Relaxed surfaces of VMgSiO4 (Pnma)

Miller indices refer to the conventional cell with roughly a = 10.3 Å, b = 5.9 Å, c = 4.8 Å. A slab's termination, or an adsorbate's site, needn't be the most stable one. Unless it was free, the lattice is the bulk crystal's, which may come from another functional.

A (100) slab (8 Mg, 32 O, 8 Si and 8 V atoms), relaxed in r2SCAN:
56
Lattice="4.8382 0 0 0 5.93 0 0 0 34.6435" pbc="T T F"
Mg 2.672 1.482 7.714
O 3.484 3.136 7.863
O 3.484 5.759 7.863
Si 2.789 4.447 8.527
O 1.189 4.447 8.581
O 1.404 1.482 9.113
V 0.014 3.014 9.569
V 0.014 5.879 9.569
O 3.404 4.447 10.084
Si 2.058 1.482 10.648
O 3.675 1.482 10.606
O 1.324 0.189 11.315
O 1.325 2.775 11.315
Mg 2.37 4.447 11.868
Mg 4.761 1.482 12.447
O 3.745 3.162 13.036
O 3.745 5.733 13.036
O 1.264 4.447 13.699
Si 4.486 4.447 13.733
O 0.947 1.482 14.216
V 2.406 0 14.741
V 2.406 2.965 14.741
O 3.865 4.447 15.266
Si 0.331 1.482 15.752
O 3.552 1.482 15.788
O 1.07 0.196 16.446
O 1.07 2.769 16.445
Mg 0.044 4.447 17.041
Mg 2.463 1.483 17.603
O 3.489 3.161 18.198
O 3.489 5.734 18.198
O 1.133 4.448 18.856
Si 2.75 4.448 18.892
O 1.446 1.483 19.377
V 4.826 0 19.902
V 4.826 2.965 19.902
O 3.366 4.448 20.427
Si 2.067 1.483 20.911
O 3.683 1.483 20.945
O 1.325 0.197 21.607
O 1.326 2.768 21.607
Mg 2.341 4.448 22.196
Mg 4.789 1.483 22.776
O 3.744 3.155 23.329
O 3.743 5.741 23.329
O 1.255 4.448 24.037
Si 4.477 4.448 23.996
O 0.985 1.483 24.56
V 2.433 0.051 25.075
V 2.433 2.916 25.074
O 3.823 4.448 25.53
Si 0.37 1.483 26.116
O 3.608 1.483 26.063
O 1.065 0.171 26.781
O 1.065 2.794 26.781
Mg 0.253 4.448 26.929

A (010) slab (8 Mg, 32 O, 8 Si and 8 V atoms), relaxed in r2SCAN:
56
Lattice="4.8382 0 0 0 10.3222 0 0 0 26.4201" pbc="T T F"
O 1.131 3.776 7.484
V 2.18 5.739 7.67
O 1.799 7.806 7.73
O 1.622 0.351 8.474
Si 2.217 9.145 8.637
O 3.453 4.199 8.668
O 3.822 9.168 8.743
Mg 2.232 2.286 8.771
Si 0.237 4.195 8.756
O 0.745 5.753 9.021
Mg 0.06 7.59 9.1
V 0.074 0.059 10.037
O 0.976 3.438 10.026
O 1.399 8.723 10.061
O 3.457 1.752 10.326
V 2.355 5.152 10.304
O 3.701 6.878 10.575
Si 2.778 1.017 11.618
O 1.158 1.065 11.65
O 3.458 9.836 11.627
O 3.843 4.61 11.742
Mg 2.391 8.08 11.688
Mg 0.046 2.857 11.764
Si 4.473 6.137 11.818
O 1.255 6.18 11.791
O 3.486 1.719 12.933
V 4.837 0.03 13.135
O 3.767 6.802 13.125
V 2.418 5.131 13.285
O 1.348 8.681 13.295
O 1.067 3.442 13.487
Si 2.054 9.346 14.603
O 3.674 9.304 14.629
O 1.424 0.551 14.678
Mg 2.466 2.304 14.656
Mg 4.81 7.403 14.732
Si 0.359 4.144 14.802
O 3.577 4.096 14.77
O 1.039 5.647 14.793
O 1.282 8.605 15.845
V 4.774 0.009 16.116
O 1.038 3.409 16.094
O 3.395 1.723 16.394
V 2.493 5.102 16.383
O 3.818 6.76 16.359
Mg 2.479 7.893 17.32
O 3.164 9.73 17.399
Mg 4.651 2.875 17.65
Si 2.656 0.966 17.664
O 1.403 6.315 17.677
O 1.034 0.962 17.752
Si 4.636 6.338 17.783
O 4.042 4.81 17.946
O 4.218 7.677 18.69
V 4.6 9.744 18.75
O 3.55 1.385 18.936
